Relaxed structures from a DFT study of one added water molecule (whole or as two hydroxyls) in amorphous In-Ga-Zn oxide (In:Ga:Zn = 3:1:1)

They can include metastable forms and reference structures, such as a clean host or a free molecule. Learned potentials proposed many of the starting structures, and made any amorphous part.

A periodic cell (Ga14H2In42O99Zn14), relaxed in r2SCAN:
171
Lattice="12.9138 0 0 0 12.9138 0 0 0 12.9138" pbc="T T T"
In 4.871 7.297 0.012
O 8.427 9.829 0.135
O 3.658 12.46 0.233
Ga 9.408 1.496 0.442
O 11.291 1.854 0.433
Ga 5.151 0.65 0.457
O 4.075 2.356 0.458
O 1.043 5.878 0.697
O 11.61 8.363 0.733
In 1.993 2.464 0.818
O 8.422 6.269 0.843
O 6.225 11.602 0.843
Zn 2.22 8.996 0.867
O 11.296 4.87 1.046
In 12.878 12.768 1.012
O 5.955 5.115 1.178
O 0.998 10.85 1.26
Ga 2.724 5.775 1.369
O 6.096 8.409 1.44
Ga 11.754 3.167 1.746
O 3.573 7.321 1.7
O 11.231 11.208 1.669
O 6.12 1.446 1.777
In 12.315 6.613 1.824
Ga 12.482 9.686 1.775
O 3.692 10.078 1.85
In 7.354 10.101 1.992
O 1.795 0.645 2.06
In 5.151 3.415 2.071
O 9.082 1.297 2.246
O 0.622 3.151 2.21
O 3.103 4.225 2.245
O 0.987 8.287 2.151
In 7.11 6.617 2.405
In 2.775 11.804 2.361
Ga 7.453 0.519 2.613
O 12.069 0.592 2.828
O 8.246 11.756 2.905
In 4.605 8.607 3.047
O 8.331 8.505 3.185
In 10.273 12.503 3.208
O 10.936 3.276 3.395
O 12.009 9.24 3.519
O 7.785 5.004 3.576
In 9.757 4.92 3.676
O 0.776 6.015 3.693
O 10.982 6.647 3.708
In 1.826 4.042 3.948
Ga 1.43 7.785 3.872
O 6 10.03 3.914
In 0.853 0.75 3.966
O 5.85 7.128 4.008
O 5.25 3.232 4.065
O 4.006 12.481 4.106
In 10.127 8.735 4.232
O 1.242 11.505 4.245
O 6.838 0.763 4.369
O 3.177 7.854 4.368
O 2.409 2.049 4.59
Zn 4.415 1.581 4.657
O 10.653 10.921 4.681
Zn 6.724 4.132 4.949
Ga 12.699 10.336 4.917
O 10.082 0.772 5.033
In 6.08 11.843 4.958
In 7.122 8.621 5.076
Zn 8.345 1.436 5.338
In 12.244 5.724 5.322
O 0.718 8.662 5.322
In 11.363 2.491 5.391
O 0.25 3.767 5.438
In 4.319 6.547 5.525
O 10.434 4.641 5.697
O 2.965 4.784 5.651
In 2.833 11.554 5.699
O 0.004 1.066 5.894
O 8.963 8.413 5.993
O 8.079 3.216 6.108
O 7.723 11.216 6.156
O 5.69 5.126 6.315
Zn 1.43 2.33 6.352
In 9.814 11.787 6.359
O 5.072 1.804 6.535
O 5.731 7.988 6.54
O 2.91 9.727 6.589
O 12.624 10.778 6.681
O 4.86 11.71 6.675
O 0.384 6.545 6.872
Ga 1.669 8.361 6.91
In 4.313 3.733 7.139
O 3.042 7.06 7.234
Zn 1.863 5.259 7.258
O 2.147 12.667 7.307
O 8.433 0.618 7.378
Ga 9.487 4.285 7.358
Zn 6.675 6.433 7.435
O 10.957 2.777 7.529
In 4.714 9.657 7.527
In 6.987 2.185 7.647
O 2.709 2.393 7.702
In 0.084 12.624 7.665
O 8.378 5.722 7.803
O 10.931 12.899 7.772
Zn 8.642 9.054 7.922
In 3.973 0.521 8.023
O 10.003 10.393 7.969
Zn 11.982 9.636 8.234
In 7.176 11.867 8.174
O 6.623 9.864 8.34
Ga 9.909 1.424 8.403
O 10.87 5.159 8.588
O 0.905 8.682 8.57
O 3.312 4.794 8.703
O 5.991 0.594 8.815
O 8.739 2.925 8.787
O 5.761 3.382 8.801
O 0.638 4.554 8.836
In 12.72 6.603 8.908
Ga 11.949 3.595 9.017
Ga 3.746 6.65 8.968
O 5.622 6.508 9.144
O 11.209 7.996 9.186
O 4.12 8.642 9.317
O 4.081 11.467 9.261
O 0.146 1.95 9.42
O 12.474 11.358 9.363
In 9.451 6.484 9.512
In 2.044 3.003 9.589
O 8.25 8.166 9.619
In 10.325 11.675 9.678
Zn 6.472 4.909 9.835
H 3.2 11.432 9.775
H 4.772 11.231 9.945
O 8.258 11.779 9.949
In 6.218 8.583 10.018
O 2.287 6.895 10.128
O 10.313 0.927 10.186
O 3.466 1.389 10.165
In 2.281 9.015 10.332
In 5.525 1.958 10.408
Zn 9.234 3.253 10.648
O 8.223 5.029 10.7
O 11.244 3.54 10.833
O 2.109 11.361 10.805
Ga 0.278 11.093 11.038
O 12.57 6.274 11.065
O 10.616 10.088 11.109
O 5.797 10.438 11.127
In 12.058 1.495 11.269
In 11.642 8.258 11.4
Zn 2.59 0.212 11.526
O 5.848 3.794 11.456
O 0.542 9.311 11.507
O 2.127 3.643 11.627
In 1.554 5.665 11.584
O 10.069 6.847 11.573
O 6.503 7.358 11.716
O 6.097 0.62 11.812
In 7.323 11.798 11.795
Zn 11.166 5.163 12.022
O 12.086 12.239 12.019
Zn 4.072 3.925 12.06
O 3.441 8.875 12.246
O 1.033 1.145 12.383
In 8.445 7.851 12.389
O 8.644 2.907 12.494
O 3.554 5.709 12.543
In 7.496 4.668 12.676
O 9.022 12.717 12.716
In 4.602 10.568 12.825
In 10.205 11.018 12.849

A periodic cell (Ga14H2In42O99Zn14), relaxed in HSE06:
171
Lattice="12.9138 0 0 0 12.9138 0 0 0 12.9138" pbc="T T T"
O 8.488 9.759 0.173
O 3.669 12.474 0.227
Ga 5.118 0.703 0.441
Ga 9.412 1.481 0.441
O 11.279 1.876 0.432
O 4.046 2.374 0.494
O 1.081 5.894 0.7
O 11.644 8.336 0.729
In 1.973 2.451 0.82
O 8.391 6.199 0.843
O 6.273 11.558 0.825
Zn 2.234 9.03 0.9
O 11.336 4.887 1.035
In 12.894 12.734 1.008
O 5.986 5.012 1.214
O 1.008 10.832 1.285
Ga 2.76 5.79 1.375
O 6.112 8.364 1.45
O 11.238 11.188 1.648
Ga 11.757 3.185 1.741
O 3.574 7.362 1.677
O 6.093 1.41 1.792
In 12.348 6.605 1.825
Ga 12.479 9.668 1.777
O 3.728 10.103 1.86
In 7.376 10.066 1.981
O 1.792 0.623 2.057
In 5.129 3.379 2.117
O 9.062 1.262 2.232
O 0.628 3.152 2.2
O 0.991 8.284 2.171
O 3.119 4.263 2.286
In 7.076 6.553 2.393
In 2.785 11.803 2.381
Ga 7.442 0.469 2.597
O 12.075 0.558 2.805
O 8.269 11.723 2.876
In 4.618 8.602 3.038
O 8.339 8.47 3.168
In 10.276 12.495 3.203
O 10.931 3.284 3.388
O 11.992 9.237 3.522
O 7.805 5.038 3.634
In 9.765 4.921 3.711
O 0.785 6.008 3.697
O 10.997 6.628 3.721
Ga 1.448 7.768 3.879
O 6.022 10 3.927
In 0.841 0.74 3.953
In 1.831 4.039 3.955
O 5.833 7.097 3.993
O 5.264 3.193 4.091
O 3.992 12.459 4.112
In 10.118 8.736 4.211
O 1.236 11.506 4.26
O 6.841 0.699 4.357
O 3.198 7.838 4.355
O 2.394 2.039 4.573
Zn 4.405 1.555 4.682
O 10.658 10.931 4.68
Ga 12.705 10.32 4.906
O 10.078 0.783 5.019
Zn 6.72 4.131 4.969
In 7.116 8.537 5.03
In 6.089 11.802 4.976
Zn 8.325 1.41 5.34
In 12.253 5.707 5.312
O 0.738 8.656 5.314
In 11.359 2.49 5.395
O 0.245 3.757 5.417
In 4.311 6.545 5.539
O 10.446 4.622 5.712
O 2.958 4.783 5.66
In 2.833 11.547 5.701
O 12.91 1.06 5.87
O 8.95 8.431 5.947
O 8.065 3.191 6.11
O 7.738 11.275 6.189
Zn 1.435 2.31 6.339
O 5.669 5.129 6.326
In 9.818 11.798 6.349
O 5.738 7.987 6.527
O 5.054 1.808 6.559
O 2.909 9.729 6.592
O 12.627 10.738 6.672
O 4.84 11.702 6.656
O 0.356 6.539 6.866
Ga 1.666 8.367 6.916
In 4.303 3.736 7.151
O 3.036 7.065 7.24
Zn 1.857 5.278 7.267
O 2.136 12.687 7.278
O 8.44 0.644 7.403
Ga 9.495 4.279 7.376
O 10.977 2.787 7.543
Zn 6.667 6.426 7.461
In 4.717 9.655 7.51
In 0.076 12.578 7.611
In 6.993 2.195 7.66
O 2.692 2.407 7.712
O 10.943 12.909 7.74
O 8.378 5.703 7.798
Zn 8.636 9.079 7.858
In 3.96 0.531 8.017
O 9.998 10.417 7.962
Zn 11.973 9.628 8.245
In 7.193 11.891 8.192
O 6.596 9.912 8.332
Ga 9.928 1.431 8.398
O 10.855 5.168 8.618
O 0.906 8.648 8.578
O 3.307 4.804 8.703
O 5.984 0.601 8.809
O 8.754 2.933 8.785
O 5.763 3.381 8.801
O 0.629 4.586 8.845
In 12.667 6.595 8.889
Ga 11.953 3.607 9.045
Ga 3.752 6.661 8.974
O 5.613 6.514 9.159
O 11.194 8 9.189
O 4.126 8.671 9.306
O 12.469 11.369 9.337
O 4.059 11.503 9.258
O 0.151 2.013 9.482
In 9.416 6.489 9.513
O 8.202 8.139 9.491
In 2.042 3.035 9.595
In 10.327 11.683 9.667
H 3.186 11.453 9.771
Zn 6.45 4.912 9.856
H 4.757 11.268 9.925
In 6.229 8.633 10.003
O 8.266 11.786 9.96
O 10.348 0.913 10.165
O 3.458 1.411 10.162
O 2.369 6.919 10.197
In 2.285 9.024 10.329
In 5.503 1.958 10.39
Zn 9.231 3.276 10.646
O 8.199 5.038 10.727
O 11.224 3.554 10.847
O 2.089 11.372 10.786
Ga 0.26 11.095 11.014
O 12.585 6.299 11.057
O 10.66 10.122 11.107
O 5.798 10.48 11.118
In 12.054 1.506 11.284
In 11.639 8.267 11.392
Zn 2.57 0.214 11.511
O 5.832 3.769 11.454
O 0.535 9.318 11.472
O 2.136 3.678 11.627
In 1.564 5.69 11.595
O 10.052 6.877 11.56
O 6.499 7.444 11.713
O 6.082 0.649 11.816
In 7.309 11.843 11.784
Zn 11.177 5.19 12.014
O 12.109 12.254 12.02
Zn 4.072 3.943 12.091
O 3.446 8.938 12.252
O 1.032 1.154 12.393
O 8.626 2.868 12.48
In 8.433 7.798 12.455
O 3.595 5.733 12.565
In 7.479 4.595 12.688
O 9.028 12.704 12.7
In 4.618 10.609 12.821
In 10.193 11.007 12.846
In 4.845 7.375 12.884

A periodic cell (Ga14H2In42O99Zn14), relaxed in r2SCAN:
171
Lattice="12.9138 0 0 0 12.9138 0 0 0 12.9138" pbc="T T T"
In 4.898 7.283 0.016
O 8.443 9.822 0.112
O 3.668 12.472 0.23
Ga 5.123 0.704 0.431
O 11.322 1.854 0.427
Ga 9.445 1.505 0.45
O 4.081 2.377 0.459
O 1.058 5.873 0.694
O 11.616 8.349 0.734
In 1.994 2.451 0.788
O 8.428 6.263 0.835
O 6.249 11.515 0.767
Zn 2.235 8.971 0.867
O 11.31 4.859 1.043
In 12.892 12.754 1
O 5.966 5.12 1.169
O 1.007 10.835 1.253
Ga 2.737 5.771 1.368
O 6.111 8.385 1.445
Ga 11.78 3.163 1.746
O 3.579 7.325 1.689
O 11.241 11.189 1.669
O 6.121 1.43 1.767
In 12.326 6.599 1.826
Ga 12.493 9.671 1.774
O 3.695 10.07 1.859
O 1.798 0.639 2.04
In 7.375 10.079 1.982
In 5.159 3.427 2.078
O 0.996 8.272 2.149
O 0.649 3.146 2.199
O 9.102 1.315 2.252
O 3.124 4.234 2.257
In 7.135 6.617 2.417
In 2.771 11.796 2.366
Ga 7.473 0.543 2.609
O 12.077 0.58 2.81
O 8.24 11.766 2.872
In 4.621 8.595 3.049
O 8.343 8.498 3.185
In 10.282 12.49 3.201
O 10.967 3.272 3.396
O 12.021 9.224 3.519
O 7.797 4.98 3.562
In 9.771 4.904 3.677
O 0.783 6.002 3.691
O 10.991 6.633 3.708
In 0.859 0.746 3.95
Ga 1.444 7.767 3.87
O 6.023 10.026 3.889
In 1.847 4.032 3.956
O 5.872 7.129 4.024
O 5.273 3.209 4.063
O 4.026 12.48 4.065
In 10.137 8.72 4.232
O 1.253 11.496 4.228
O 6.871 0.77 4.366
O 3.192 7.828 4.356
O 2.423 2.033 4.58
Zn 4.428 1.562 4.66
O 10.647 10.907 4.666
Zn 6.737 4.121 4.947
Ga 12.72 10.321 4.906
In 6.128 11.838 4.925
O 10.11 0.759 5.027
In 7.122 8.638 5.101
Zn 8.382 1.432 5.333
In 12.257 5.709 5.326
O 0.746 8.659 5.316
In 11.388 2.485 5.392
O 0.277 3.757 5.449
In 4.341 6.559 5.546
O 2.99 4.775 5.649
O 10.446 4.626 5.695
In 2.87 11.546 5.662
O 0.009 1.052 5.874
O 8.976 8.389 5.99
O 8.1 3.206 6.102
O 7.746 11.19 6.152
O 5.705 5.114 6.308
Zn 1.468 2.268 6.355
In 9.841 11.777 6.357
O 5.084 1.781 6.534
O 5.739 8.005 6.572
O 2.948 9.72 6.561
O 4.894 11.722 6.605
O 12.608 10.762 6.666
O 0.399 6.54 6.866
Ga 1.703 8.365 6.9
In 4.326 3.71 7.134
Zn 1.87 5.236 7.24
O 3.044 7.042 7.235
O 2.146 12.695 7.224
O 8.465 0.594 7.37
Ga 9.5 4.265 7.356
Zn 6.699 6.426 7.402
O 10.971 2.762 7.526
In 7.001 2.163 7.625
In 4.7 9.764 7.61
In 0.105 12.597 7.647
O 2.736 2.37 7.71
O 8.382 5.692 7.814
O 10.958 12.885 7.775
Zn 8.669 9.04 7.902
In 3.997 0.441 8.042
O 10.017 10.388 7.975
Zn 12.003 9.621 8.233
In 7.206 11.854 8.182
Ga 9.929 1.409 8.4
O 6.662 9.849 8.35
O 10.889 5.143 8.573
O 0.94 8.694 8.559
O 3.327 4.778 8.704
O 6.049 0.598 8.808
O 8.751 2.904 8.784
O 5.784 3.371 8.783
O 0.658 4.545 8.83
In 12.78 6.605 8.911
Ga 11.969 3.588 9.008
Ga 3.748 6.631 8.962
O 5.635 6.462 9.128
O 4.189 11.449 9.138
O 11.249 7.979 9.181
O 4.146 8.6 9.332
O 0.162 1.947 9.416
O 12.502 11.343 9.363
In 9.494 6.461 9.502
In 2.064 2.992 9.583
O 8.295 8.138 9.595
H 3.344 11.376 9.633
In 10.35 11.66 9.681
Zn 6.522 4.874 9.805
In 6.255 8.459 9.926
O 8.272 11.749 9.979
O 2.274 6.893 10.113
O 10.326 0.907 10.186
O 3.488 1.381 10.171
In 2.306 9.027 10.328
H 5.225 10.908 10.324
In 5.543 1.95 10.383
Zn 9.249 3.24 10.642
O 8.244 5.023 10.703
O 11.255 3.526 10.824
O 2.133 11.312 10.825
Ga 0.301 11.069 11.044
O 12.582 6.25 11.063
O 10.638 10.066 11.103
O 5.761 10.46 11.055
In 12.077 1.481 11.256
O 5.87 3.78 11.447
In 11.665 8.236 11.399
Zn 2.605 0.173 11.477
O 0.562 9.282 11.514
O 2.143 3.636 11.626
In 1.569 5.659 11.583
O 10.091 6.829 11.568
O 6.52 7.417 11.712
O 6.106 0.624 11.813
In 7.366 11.845 11.821
Zn 4.092 3.929 12.038
Zn 11.184 5.142 12.019
O 12.097 12.218 12.014
O 3.477 8.876 12.247
O 1.052 1.119 12.356
In 8.477 7.841 12.381
O 8.661 2.897 12.491
O 3.57 5.708 12.536
In 7.512 4.653 12.676
O 9.066 12.719 12.741
In 4.566 10.58 12.838
In 10.231 10.998 12.842

A periodic cell (Ga14H2In42O99Zn14), relaxed in HSE06:
171
Lattice="12.9138 0 0 0 12.9138 0 0 0 12.9138" pbc="T T T"
O 8.528 9.731 0.175
O 3.682 12.488 0.22
Ga 5.086 0.763 0.418
Ga 9.45 1.487 0.45
O 11.311 1.877 0.424
O 4.047 2.402 0.502
O 1.099 5.888 0.699
O 11.654 8.319 0.729
O 6.311 11.449 0.732
In 1.965 2.436 0.777
O 8.399 6.184 0.837
Zn 2.249 9.01 0.902
O 11.353 4.878 1.03
In 12.905 12.716 0.994
O 5.999 5.008 1.211
O 1.02 10.814 1.274
Ga 2.775 5.79 1.378
O 6.129 8.332 1.458
O 11.251 11.169 1.647
Ga 11.785 3.182 1.738
O 3.577 7.372 1.665
O 6.088 1.387 1.787
In 12.363 6.592 1.828
Ga 12.492 9.651 1.775
O 3.736 10.1 1.868
O 1.791 0.615 2.032
In 7.405 10.034 1.972
In 5.133 3.392 2.134
O 9.081 1.28 2.237
O 0.658 3.149 2.183
O 1.002 8.27 2.173
O 3.15 4.289 2.316
In 7.099 6.548 2.404
In 2.777 11.794 2.387
Ga 7.461 0.495 2.599
O 12.081 0.547 2.785
O 8.259 11.732 2.845
In 4.635 8.59 3.04
O 8.351 8.451 3.173
In 10.284 12.481 3.195
O 10.962 3.279 3.384
O 12.005 9.221 3.521
O 7.82 5.014 3.625
In 9.781 4.907 3.708
O 0.796 5.995 3.695
O 11.009 6.615 3.719
In 0.847 0.739 3.933
Ga 1.464 7.752 3.878
O 6.053 9.991 3.899
In 1.856 4.03 3.969
O 5.852 7.092 4.007
O 5.29 3.165 4.098
O 4.009 12.457 4.069
In 10.129 8.721 4.21
O 1.247 11.496 4.236
O 3.215 7.819 4.348
O 6.873 0.704 4.359
O 2.41 2.023 4.561
Zn 4.423 1.53 4.687
O 10.648 10.915 4.661
Ga 12.728 10.302 4.893
In 6.145 11.788 4.944
O 10.105 0.77 5.01
Zn 6.736 4.121 4.972
In 7.114 8.54 5.055
Zn 8.362 1.404 5.339
In 12.269 5.69 5.313
O 0.766 8.652 5.31
In 11.385 2.484 5.392
O 0.272 3.746 5.424
In 4.333 6.56 5.564
O 10.461 4.606 5.707
O 2.984 4.775 5.665
In 2.866 11.541 5.661
O -0.001 1.046 5.845
O 8.965 8.406 5.944
O 8.089 3.18 6.11
O 7.766 11.248 6.189
Zn 1.473 2.24 6.341
O 5.683 5.116 6.322
In 9.848 11.788 6.345
O 5.066 1.782 6.565
O 5.748 8.001 6.563
O 2.938 9.729 6.574
O 4.875 11.718 6.581
O 12.609 10.721 6.654
O 0.371 6.532 6.859
Ga 1.698 8.372 6.91
In 4.315 3.713 7.147
O 3.037 7.049 7.245
O 2.131 12.722 7.187
Zn 1.867 5.255 7.254
O 8.474 0.621 7.395
Ga 9.508 4.254 7.368
Zn 6.692 6.417 7.429
O 10.992 2.773 7.539
In 7.008 2.172 7.644
In 4.692 9.787 7.607
In 0.098 12.551 7.591
O 2.717 2.388 7.721
O 10.973 12.896 7.74
O 8.383 5.665 7.808
Zn 8.661 9.07 7.834
In 3.985 0.455 8.029
O 10.011 10.415 7.967
Zn 11.994 9.613 8.243
In 7.228 11.88 8.198
O 6.631 9.901 8.348
Ga 9.951 1.416 8.395
O 10.879 5.152 8.6
O 0.934 8.654 8.57
O 3.326 4.79 8.709
O 6.047 0.604 8.811
O 8.769 2.91 8.785
O 5.786 3.373 8.784
O 0.65 4.578 8.841
In 12.71 6.592 8.886
Ga 11.974 3.599 9.036
Ga 3.754 6.645 8.971
O 4.145 11.489 9.11
O 5.629 6.477 9.15
O 11.226 7.984 9.184
O 4.151 8.635 9.322
O 12.496 11.351 9.333
O 0.169 2.009 9.476
In 9.457 6.462 9.499
O 8.247 8.104 9.454
In 2.063 3.025 9.591
H 3.306 11.406 9.607
In 10.353 11.667 9.668
Zn 6.497 4.878 9.828
In 6.261 8.497 9.903
O 8.281 11.756 9.99
O 10.362 0.89 10.163
O 3.478 1.405 10.171
O 2.369 6.921 10.194
In 2.308 9.038 10.328
H 5.208 10.951 10.306
In 5.518 1.953 10.365
Zn 9.246 3.265 10.641
O 8.218 5.032 10.733
O 11.237 3.539 10.837
O 2.109 11.319 10.794
O 5.746 10.522 11.034
Ga 0.279 11.07 11.016
O 12.6 6.276 11.053
O 10.68 10.1 11.098
In 12.071 1.49 11.27
O 5.851 3.757 11.446
In 11.661 8.245 11.389
Zn 2.588 0.17 11.457
O 0.551 9.29 11.481
O 2.151 3.672 11.631
In 1.581 5.687 11.595
O 10.075 6.856 11.55
O 6.518 7.518 11.711
O 6.091 0.665 11.823
In 7.349 11.905 11.801
Zn 11.198 5.17 12.009
O 12.116 12.231 12.013
Zn 4.093 3.95 12.076
O 3.481 8.942 12.253
O 1.049 1.122 12.357
O 8.644 2.853 12.476
In 8.468 7.779 12.452
O 3.616 5.735 12.563
In 7.492 4.574 12.691
O 9.072 12.705 12.722
In 4.586 10.62 12.835
In 10.219 10.986 12.838
In 4.87 7.37 12.887
